Relaxed surfaces of Zr2PtSi2 (C2/m)

Miller indices refer to the conventional cell with roughly a = 10.2 Å, b = 4.0 Å, c = 9.7 Å, beta = 118.5°. A slab's termination, or an adsorbate's site, needn't be the most stable one. Unless it was free, the lattice is the bulk crystal's, which may come from another functional.

A (20-1) slab (4 Pt, 8 Si and 8 Zr atoms), relaxed in RPBE:
20
Lattice="4.0064 0 0 -2.0032 8.5431 0 0 0 23.5975" pbc="T T F"
Zr 2.003 3.119 7.688
Si 0 5.016 7.671
Zr 0 7.985 8.11
Si 0 1.314 8.385
Pt 2.003 5.993 8.617
Pt 0 3.423 9.746
Si 2.003 8.075 10.125
Zr 2.003 1.374 10.689
Si 2.003 4.235 10.781
Zr 0 6.315 10.842
Zr 0 3.375 12.756
Si 2.003 5.455 12.817
Zr 2.003 8.316 12.909
Si 2.003 1.615 13.472
Pt 0 6.267 13.852
Pt 2.003 3.697 14.981
Si 0 8.376 15.212
Zr 0 1.705 15.488
Si 0 4.674 15.927
Zr 2.003 6.571 15.909

A (20-1) slab with H added as an adsorbate (1 H, 8 Pt, 16 Si and 16 Zr atoms), relaxed in RPBE with the first 20 atoms held:
41
Lattice="8.0129 0 0 -2.0032 8.5431 0 0 0 23.5975" pbc="T T F"
Zr 2.003 3.119 6.438
Zr 6.01 3.119 6.438
Si 0 5.016 6.421
Si 4.006 5.016 6.421
Zr 0 7.985 6.86
Zr 4.006 7.985 6.86
Si 0 1.314 7.135
Si 4.006 1.314 7.135
Pt 2.003 5.993 7.367
Pt 6.01 5.993 7.367
Pt 0 3.423 8.496
Pt 4.006 3.423 8.496
Si 2.003 8.075 8.875
Si 6.01 8.075 8.875
Zr 2.003 1.374 9.439
Zr 6.01 1.374 9.439
Si 2.003 4.235 9.531
Si 6.01 4.235 9.531
Zr 0 6.315 9.592
Zr 4.006 6.315 9.592
Zr 0.004 3.374 11.509
Zr 4 3.38 11.521
Si 1.999 5.459 11.56
Si 6.011 5.451 11.562
Zr 2 8.333 11.633
Zr 6.012 8.316 11.669
Si 1.995 1.627 12.233
Si 6.017 1.633 12.231
Pt -0.011 6.233 12.603
Pt 4.013 6.264 12.575
Pt 1.976 3.665 13.786
Pt 6.036 3.662 13.781
Si 0.079 8.349 13.838
Si 3.929 8.358 13.837
Zr 4.001 1.717 14.243
Zr 0.004 1.572 14.372
Si 4.027 4.717 14.612
Si -0.019 4.708 14.692
Zr 2.009 6.555 14.683
Zr 6.007 6.743 14.729
H 8.01 0 15.756

A (20-1) slab with H added as an adsorbate (1 H, 8 Pt, 16 Si and 16 Zr atoms), relaxed in RPBE with the first 20 atoms held:
41
Lattice="8.0129 0 0 -2.0032 8.5431 0 0 0 23.5975" pbc="T T F"
Zr 2.003 3.119 6.438
Zr 6.01 3.119 6.438
Si 0 5.016 6.421
Si 4.006 5.016 6.421
Zr 0 7.985 6.86
Zr 4.006 7.985 6.86
Si 0 1.314 7.135
Si 4.006 1.314 7.135
Pt 2.003 5.993 7.367
Pt 6.01 5.993 7.367
Pt 0 3.423 8.496
Pt 4.006 3.423 8.496
Si 2.003 8.075 8.875
Si 6.01 8.075 8.875
Zr 2.003 1.374 9.439
Zr 6.01 1.374 9.439
Si 2.003 4.235 9.531
Si 6.01 4.235 9.531
Zr 0 6.315 9.592
Zr 4.006 6.315 9.592
Zr -0.004 3.365 11.479
Zr 4.008 3.368 11.458
Si 2.005 5.447 11.574
Si 6.007 5.447 11.577
Zr 2.002 8.322 11.67
Zr 6.007 8.308 11.661
Si 1.989 1.632 12.234
Si 6.021 1.628 12.242
Pt 0.001 6.259 12.62
Pt 4.004 6.295 12.603
Pt 1.962 3.765 13.659
Pt 6.047 3.76 13.666
Si -0.005 8.378 13.973
Si 4.007 8.388 13.994
Zr 4.002 1.758 14.225
Zr -0.002 1.716 14.347
Zr 1.989 6.548 14.643
Si 4.003 4.639 14.672
Zr 6.026 6.536 14.65
Si 0.002 4.517 14.944
H 0.009 3.149 15.895
